Relaxed surfaces of SrYFeCuO5 (P4/nmm)

Miller indices refer to the conventional cell with roughly a = 5.4 Å, c = 7.5 Å. A slab's termination, or an adsorbate's site, needn't be the most stable one. Unless it was free, the lattice is the bulk crystal's, which may come from another functional.

A (001) slab (4 Cu, 4 Fe, 20 O, 4 Sr and 4 Y atoms), relaxed in r2SCAN+U with the first 13 atoms held:
36
Lattice="5.4226 0 0 0 5.4226 0 0 0 28.5835" pbc="T T F"
Y 4.067 1.356 11.503
Y 1.356 4.067 11.503
O 0.01 0.01 12.923
O 2.701 0.01 12.923
O 0.01 2.701 12.923
O 2.701 2.701 12.923
Cu 4.067 4.067 13.138
Fe 1.356 1.356 13.364
O 1.356 1.356 15.22
Sr 4.067 1.356 15.263
Sr 1.356 4.067 15.263
O 4.067 4.067 15.307
Fe 4.067 4.067 17.163
O 1.356 1.356 7.63
O 4.067 4.067 7.739
Sr 4.067 1.356 7.925
Sr 1.356 4.067 7.925
Fe 4.067 4.067 9.609
Cu 1.356 1.356 9.742
O 2.725 2.725 10.068
O 5.409 2.725 10.068
O 2.725 5.409 10.068
O 5.409 5.409 10.068
Cu 1.356 1.356 17.376
O 2.721 2.721 17.588
O 5.412 2.721 17.588
O 2.721 5.412 17.588
O 5.412 5.412 17.588
Y 4.067 1.356 19.03
Y 1.356 4.067 19.03
O 0.02 0.02 20.393
O 2.692 0.02 20.393
O 0.02 2.692 20.393
O 2.692 2.692 20.393
Cu 4.067 4.067 20.609
Fe 1.356 1.356 20.772

A (112) slab (16 Cu, 16 Fe, 80 O, 16 Sr and 16 Y atoms), relaxed in r2SCAN+U:
144
Lattice="7.6687 0 0 0 21.4809 0 0 0 26.0764" pbc="T T F"
O 0 1.114 7.963
O 0 11.855 7.963
O 0 4.595 8.192
O 0 15.336 8.192
O 3.834 4.634 8.274
O 3.834 15.374 8.274
O 1.877 7.689 8.561
O 5.792 7.689 8.561
O 1.877 18.43 8.561
O 5.792 18.43 8.561
Fe 0 2.752 8.754
Cu 3.834 7.857 8.844
Fe 0 13.493 8.754
Cu 3.834 18.598 8.844
Y 1.91 5.345 9.014
Y 5.759 5.345 9.014
Fe 0 7.948 8.977
Y 1.91 16.086 9.014
Y 5.759 16.086 9.014
Fe 0 18.688 8.977
Cu 3.834 3.004 9.246
Cu 3.834 13.744 9.246
Sr 1.784 0.228 9.258
Sr 5.885 0.228 9.258
Sr 1.784 10.968 9.258
Sr 5.885 10.968 9.258
O 1.9 2.942 9.353
O 5.769 2.942 9.353
O 1.9 13.682 9.353
O 5.769 13.682 9.353
O 0 9.411 10.138
O 0 20.151 10.138
O 0 6.557 10.227
O 3.834 9.539 10.18
O 0 17.298 10.227
O 3.834 20.279 10.18
O 3.834 6.615 10.288
O 3.834 17.355 10.288
O 3.834 1.645 10.644
O 3.834 12.386 10.644
O 0 1.702 10.769
O 0 12.443 10.769
O 1.939 4.988 11.307
O 5.73 4.988 11.307
O 1.939 15.728 11.307
O 5.73 15.728 11.307
Cu 0 5.203 11.581
Sr 1.921 7.967 11.609
Sr 5.747 7.967 11.609
Cu 0 15.943 11.581
Sr 1.921 18.707 11.609
Sr 5.747 18.707 11.609
Y 1.88 2.678 11.694
Y 5.789 2.678 11.694
Fe 3.834 5.311 11.695
Fe 3.834 10.695 11.652
Y 1.88 13.419 11.694
Y 5.789 13.419 11.694
Fe 3.834 16.051 11.695
Fe 3.834 21.435 11.652
Cu 0 0.152 11.925
Cu 0 10.892 11.925
O 1.941 0.27 11.998
O 5.727 0.27 11.998
O 1.941 11.011 11.998
O 5.727 11.011 11.998
O 3.834 3.645 12.706
O 3.834 14.386 12.706
O 0 3.717 12.826
O 0 14.457 12.826
O 0 6.73 13.013
O 0 17.471 13.013
O 3.834 6.537 13.063
O 3.834 17.278 13.063
O 3.834 9.551 13.25
O 3.834 20.291 13.25
O 0 9.622 13.37
O 0 20.363 13.37
O 1.893 2.257 14.078
O 5.776 2.257 14.078
O 1.893 12.998 14.078
O 5.776 12.998 14.078
Cu 3.834 2.376 14.152
Cu 3.834 13.116 14.152
Fe 0 2.573 14.425
Fe 0 7.957 14.381
Y 1.954 10.589 14.382
Y 5.714 10.589 14.382
Fe 0 13.314 14.425
Fe 0 18.697 14.381
Y 1.954 21.33 14.382
Y 5.714 21.33 14.382
Sr 1.913 5.301 14.467
Sr 5.756 5.301 14.467
Cu 3.834 8.065 14.496
Sr 1.913 16.041 14.467
Sr 5.756 16.041 14.467
Cu 3.834 18.806 14.496
O 1.895 8.28 14.77
O 5.773 8.28 14.77
O 1.895 19.021 14.77
O 5.773 19.021 14.77
O 3.834 0.825 15.307
O 3.834 11.565 15.307
O 0 0.882 15.432
O 0 11.622 15.432
O 0 6.653 15.789
O 3.834 6.71 15.849
O 0 17.393 15.789
O 3.834 17.451 15.849
O 0 3.729 15.897
O 3.834 3.857 15.939
O 0 14.469 15.897
O 3.834 14.598 15.939
O 1.935 10.326 16.723
O 5.734 10.326 16.723
O 1.935 21.066 16.723
O 5.734 21.066 16.723
Sr 2.051 2.299 16.818
Sr 5.618 2.299 16.818
Cu 0 10.264 16.831
Sr 2.051 13.04 16.818
Sr 5.618 13.04 16.818
Cu 0 21.004 16.831
Fe 3.834 5.32 17.1
Y 1.925 7.922 17.063
Y 5.744 7.922 17.063
Fe 3.834 16.06 17.1
Y 1.925 18.663 17.063
Y 5.744 18.663 17.063
Cu 0 5.41 17.233
Cu 0 16.151 17.233
Fe 3.834 10.515 17.322
Fe 3.834 21.256 17.322
O 1.957 5.578 17.515
O 5.712 5.578 17.515
O 1.957 16.319 17.515
O 5.712 16.319 17.515
O 0 8.634 17.802
O 0 19.375 17.802
O 3.834 8.673 17.884
O 3.834 19.413 17.884
O 3.834 1.413 18.113
O 3.834 12.153 18.113

A (111) slab (16 Cu, 16 Fe, 80 O, 16 Sr and 16 Y atoms), relaxed in r2SCAN+U:
144
Lattice="7.6687 0 0 0 16.882 0 0 0 29.0637" pbc="T T F"
O 1.874 3.516 8.098
Sr 1.744 7.04 8.1
O 5.708 11.957 8.098
Sr 5.579 15.481 8.1
O 5.802 3.71 8.442
O 1.967 12.151 8.442
Cu 3.791 3.973 8.517
Cu 7.626 12.414 8.517
Fe 0.074 4.016 8.603
Fe 3.908 12.457 8.603
O 3.983 0.492 8.766
O 7.542 0.513 8.808
O 0.148 8.933 8.766
O 3.708 8.954 8.808
O 0.219 5.705 9.329
O 3.578 5.876 9.308
O 4.054 14.146 9.329
O 7.413 14.317 9.308
Y 1.959 1.528 9.388
Y 5.793 9.969 9.388
Y 5.745 1.722 9.565
Y 1.911 10.163 9.565
Fe 3.86 7.534 10.146
Fe 0.025 15.975 10.146
O 0.117 2.994 10.177
O 3.742 2.97 10.16
O 3.951 11.435 10.177
O 7.576 11.411 10.16
Cu 7.662 7.764 10.345
Cu 3.828 16.205 10.345
O 5.741 7.838 10.395
O 1.907 16.279 10.395
O 1.927 7.919 10.514
O 5.761 16.36 10.514
Sr 5.8 5.16 10.831
Sr 1.966 13.601 10.831
Sr 1.948 4.977 11.211
Sr 5.782 13.418 11.211
O 1.944 1.822 11.702
O 5.778 10.263 11.702
O 5.73 2.065 11.798
O 1.895 10.506 11.798
Cu 0.04 2.192 11.913
Cu 3.875 10.633 11.913
Fe 3.787 2.365 12.004
Fe 7.622 10.806 12.004
O 3.882 6.898 12.057
O 7.61 6.89 12.102
O 0.048 15.339 12.057
O 3.775 15.331 12.102
Y 1.928 8.242 12.806
Y 5.738 8.221 12.802
Y 1.903 16.662 12.802
Y 5.762 16.683 12.806
O 3.705 3.95 12.943
O 7.54 12.391 12.944
O 0.082 4.045 12.982
O 3.917 12.486 12.982
O 3.868 0.996 13.396
O 7.634 0.979 13.421
O 0.034 9.437 13.396
O 3.8 9.42 13.421
Fe 7.661 5.748 13.694
Fe 3.827 14.189 13.694
Cu 3.839 5.942 13.777
Cu 0.005 14.383 13.777
O 5.763 6.131 13.938
O 1.9 6.192 13.854
O 1.929 14.572 13.938
O 5.735 14.633 13.854
Sr 5.752 3.177 14.388
Sr 1.918 11.618 14.388
Sr 1.917 3.254 14.676
Sr 5.751 11.695 14.676
O 1.906 0.3 15.125
O 5.74 8.741 15.125
O 5.768 0.24 15.209
O 1.934 8.681 15.209
Cu 3.83 0.489 15.286
Cu 7.664 8.93 15.286
Fe 0.008 0.684 15.37
Fe 3.842 9.125 15.37
O 0.034 5.452 15.642
O 3.869 13.893 15.642
O 3.801 5.436 15.668
O 7.635 13.877 15.668
O 7.586 2.386 16.082
O 3.964 2.481 16.12
O 3.752 10.827 16.082
O 0.129 10.922 16.12
Y 1.907 6.63 16.258
Y 5.765 6.652 16.262
Y 1.931 15.093 16.262
Y 5.741 15.071 16.258
O 3.893 7.982 16.962
O 7.621 7.975 17.007
O 0.059 16.424 16.962
O 3.786 16.416 17.007
Fe 3.881 4.067 17.06
Fe 0.047 12.508 17.06
Cu 7.628 4.24 17.151
Cu 3.794 12.681 17.151
O 1.939 4.366 17.266
O 5.773 12.807 17.266
O 5.725 4.609 17.362
O 1.891 13.05 17.362
Sr 5.721 1.454 17.853
Sr 1.886 9.895 17.853
Sr 1.869 1.272 18.233
Sr 5.703 9.713 18.233
O 1.908 6.954 18.55
O 5.742 15.395 18.55
O 5.762 7.034 18.668
Cu 3.841 7.108 18.719
Cu 0.007 15.549 18.719
O 1.928 15.475 18.668
O 7.552 3.438 18.887
O 3.927 3.462 18.904
Fe 7.643 7.338 18.918
O 0.093 11.903 18.904
O 3.717 11.879 18.887
Fe 3.809 15.779 18.918
Y 1.923 4.709 19.498
Y 5.758 13.15 19.498
O 7.449 0.727 19.734
Y 5.71 4.903 19.675
O 3.615 9.168 19.734
Y 1.875 13.344 19.675
O 4.091 0.556 19.755
O 0.256 8.997 19.755
O 0.127 5.918 20.256
O 3.686 5.939 20.298
O 3.961 14.359 20.256
O 7.52 14.38 20.298
Fe 7.595 2.416 20.461
Cu 3.877 2.458 20.547
Cu 0.043 10.899 20.547
Fe 3.76 10.857 20.461
O 1.867 2.722 20.622
O 5.701 11.163 20.622
O 5.795 2.916 20.965
Sr 2.09 7.832 20.964
O 1.961 11.357 20.965
Sr 5.924 16.273 20.964

A (113) slab (20 Cu, 20 Fe, 100 O, 20 Sr and 20 Y atoms, net moment 0.1 μB), relaxed in r2SCAN+U with the first 88 atoms held:
180
Lattice="7.6687 0 0 0 27.4859 0 0 0 29.1481" pbc="T T F"
Sr 1.917 11.439 12.043
Sr 5.752 11.439 12.043
Sr 1.917 25.182 12.043
Sr 5.752 25.182 12.043
O 0 6.936 12.19
O 3.834 6.961 12.174
O 0 20.704 12.174
O 3.834 20.679 12.19
Fe 0 0.34 12.584
Fe 3.834 14.083 12.584
Cu 3.834 0.463 12.773
Cu 0 14.206 12.773
O 1.903 0.581 12.953
O 5.766 0.581 12.953
O 1.932 14.324 12.953
O 5.737 14.324 12.953
Y 1.917 2.963 13.092
Y 5.752 2.963 13.092
O 3.834 9.81 13.056
O 0 9.858 13.128
Y 1.917 16.706 13.092
Y 5.752 16.706 13.092
O 0 23.553 13.056
O 3.834 23.601 13.128
O 1.903 5.344 13.231
O 5.766 5.344 13.231
O 1.932 19.087 13.231
O 5.737 19.087 13.231
Cu 3.834 5.462 13.411
Cu 0 19.205 13.411
Fe 0 5.585 13.6
Fe 3.834 19.328 13.6
O 0 12.707 14.01
O 3.834 12.732 13.994
O 0 26.475 13.994
O 3.834 26.45 14.01
Sr 1.917 8.229 14.141
Sr 5.752 8.229 14.141
Sr 1.917 21.972 14.141
Sr 5.752 21.972 14.141
O 3.834 3.727 14.288
O 0 3.751 14.272
O 0 17.47 14.288
O 3.834 17.494 14.272
Fe 0 10.874 14.682
Fe 3.834 24.617 14.682
Cu 3.834 10.997 14.871
Cu 0 24.74 14.871
O 1.903 11.115 15.051
O 5.766 11.115 15.051
O 1.932 24.858 15.051
O 5.737 24.858 15.051
O 0 6.601 15.154
O 3.834 6.648 15.227
Y 1.917 13.496 15.19
Y 5.752 13.496 15.19
O 3.834 20.344 15.154
O 0 20.391 15.227
Y 1.917 27.239 15.19
Y 5.752 27.239 15.19
O 1.932 2.135 15.329
O 5.737 2.135 15.329
O 1.903 15.878 15.329
O 5.766 15.878 15.329
Cu 0 2.252 15.509
Cu 3.834 15.995 15.509
Fe 3.834 2.376 15.698
Fe 0 16.119 15.698
O 0 9.522 16.092
O 3.834 9.498 16.108
O 0 23.241 16.108
O 3.834 23.265 16.092
Sr 1.917 5.02 16.239
Sr 5.752 5.02 16.239
Sr 1.917 18.763 16.239
Sr 5.752 18.763 16.239
O 0 0.518 16.386
O 3.834 0.542 16.37
O 0 14.285 16.37
O 3.834 14.261 16.386
Fe 3.834 7.664 16.78
Fe 0 21.407 16.78
Cu 0 7.788 16.969
Cu 3.834 21.531 16.969
O 1.932 7.905 17.149
O 5.737 7.905 17.149
O 1.903 21.648 17.149
O 5.766 21.648 17.149
O 0 22.479 8.021
O 3.834 22.469 8.072
Fe 3.834 20.611 8.498
Cu 0 20.67 8.649
O 1.945 20.745 8.784
O 5.723 20.745 8.784
Y 1.873 23.105 8.942
Y 5.796 23.105 8.942
O 1.957 25.537 8.936
O 5.712 25.537 8.936
O 3.834 2.138 9.116
Cu 0 25.618 9.247
Fe 3.834 25.649 9.407
O 3.834 19.184 9.845
O 0 5.493 9.949
O 3.834 5.482 9.941
O 0 19.111 9.862
Sr 2.049 1.011 10.21
Sr 5.62 1.011 10.21
Fe 3.834 3.588 10.22
O 0 24.052 10.332
O 3.834 24.071 10.38
Fe 0 17.319 10.555
Cu 0 3.758 10.704
Cu 3.834 17.422 10.725
O 3.834 26.865 10.835
O 1.925 3.724 10.865
O 5.743 3.724 10.865
Y 1.904 6.053 10.929
Y 5.764 6.053 10.929
O 1.882 17.544 10.897
O 5.787 17.544 10.897
Y 1.919 19.866 10.944
Y 5.75 19.866 10.944
O 0 26.916 10.951
O 1.95 8.764 11.08
O 5.719 8.764 11.08
O 1.89 22.305 11.104
O 5.779 22.305 11.104
O 3.834 12.649 11.329
Cu 0 8.662 11.354
Cu 3.834 22.42 11.36
Fe 3.834 8.708 11.529
Fe 0 22.526 11.518
O 0 2.166 11.845
O 3.834 2.204 11.934
O 0 15.965 11.933
O 3.834 15.987 12.015
O 3.834 3.474 17.241
O 0 3.562 17.325
Y 1.919 10.385 17.333
Y 5.75 10.385 17.333
O 0 17.013 17.349
Y 1.951 24.014 17.3
Y 5.717 24.014 17.3
O 1.911 12.756 17.427
O 5.758 12.756 17.427
O 1.886 26.435 17.419
O 5.783 26.435 17.419
O 3.834 17.108 17.468
Cu 0 12.704 17.561
Cu 3.834 26.567 17.603
Fe 0 26.678 17.838
O 0 19.896 17.938
O 3.834 19.915 17.967
Sr 1.886 1.757 18.132
Sr 5.783 1.757 18.132
Fe 3.834 12.878 18.071
Sr 2.055 15.441 18.064
Sr 5.614 15.441 18.064
O 0 10.981 18.313
O 3.834 10.989 18.338
O 3.834 24.824 18.426
O 0 24.891 18.603
Fe 3.834 18.309 18.905
Cu 0 18.36 19.05
O 3.834 14.322 19.183
O 0 0.324 19.325
O 3.834 0.323 19.372
O 1.956 18.453 19.373
O 5.712 18.453 19.373
Y 1.921 20.871 19.37
Y 5.748 20.871 19.37
O 1.934 23.28 19.499
O 5.734 23.28 19.499
Cu 0 23.239 19.641
Fe 3.834 23.405 20.14
Sr 2.133 26.1 20.079
Sr 5.535 26.1 20.079
O 0 21.446 20.253
O 3.834 21.474 20.317
O 3.834 24.887 21.217
